Relaxed point defects in V5Si3 (I4/mcm)

Each is one defect in a periodic cell, named by the atoms that it adds and removes. Nearby atoms may have rearranged, and its site needn't be the most stable one. Unless it was free, the lattice is the bulk crystal's, which may come from another functional.

One interstitial F atom (FSi24V40), relaxed in r2SCAN with the lattice free:
65
Lattice="-0.0265 0.0265 -9.4384 0.0332 9.3823 4.6928 9.3822 0.0332 -4.6928" pbc="T T T"
Si 6.228 1.595 -11.779
V 8.657 2.14 -11.802
V 9.364 4.758 -10.614
Si 3.109 1.597 -9.601
V 6.834 5.416 -9.471
V 8.706 7.288 -9.471
V 7.259 0.724 -9.41
V 5.368 2.676 -9.4
Si 7.834 3.157 -9.442
Si 4.743 4.868 -8.298
Si 9.254 9.379 -8.298
V 1.827 0.69 -7.221
V 4.017 2.879 -7.221
Si 6.308 1.622 -7.067
V 8.715 2.144 -7.066
Si 1.513 3.194 -7.086
V 6.798 4.046 -7.094
V 2.6 5.432 -7.11
Si 7.846 6.275 -7.092
V 5.426 6.893 -7.051
Si 3.144 7.861 -7.086
V 7.229 8.696 -7.051
F 3.632 1.074 -6.801
Si 4.722 4.767 -5.905
V 4.727 9.395 -5.899
Si 9.355 9.4 -5.905
V 0.726 2.094 -4.776
V 2.612 3.981 -4.776
V 7.235 0.712 -4.742
V 5.388 2.627 -4.704
Si 7.833 3.157 -4.725
V 6.817 5.422 -4.724
Si 1.583 6.255 -4.749
V 4.016 6.83 -4.717
V 8.7 7.305 -4.724
Si 6.273 7.849 -4.705
V 2.064 8.72 -4.707
Si 3.111 1.596 -4.381
V 0.026 4.68 -3.574
Si 4.706 4.723 -3.547
V 4.738 9.384 -3.544
Si 9.399 9.416 -3.547
Si 1.593 3.113 -2.406
V 6.816 4.011 -2.372
V 2.595 5.374 -2.373
Si 7.848 6.274 -2.378
V 5.416 6.82 -2.366
V 0.694 7.291 -2.401
Si 3.118 7.781 -2.374
V 7.302 8.706 -2.366
V 2.075 0.665 -2.314
V 4.042 2.632 -2.314
V 0.02 4.686 -1.213
Si 4.727 4.735 -1.194
V 4.853 9.269 -1.153
Si 9.387 9.395 -1.194
V 0.698 2.067 0.011
V 2.64 4.008 0.011
Si 1.583 6.256 -0.033
V 4.027 6.854 -0.049
V 2.113 8.7 -0.011
Si 6.333 7.789 0.055
V 0.017 4.69 1.139
V 4.748 9.374 1.16
V 0.729 7.273 2.321
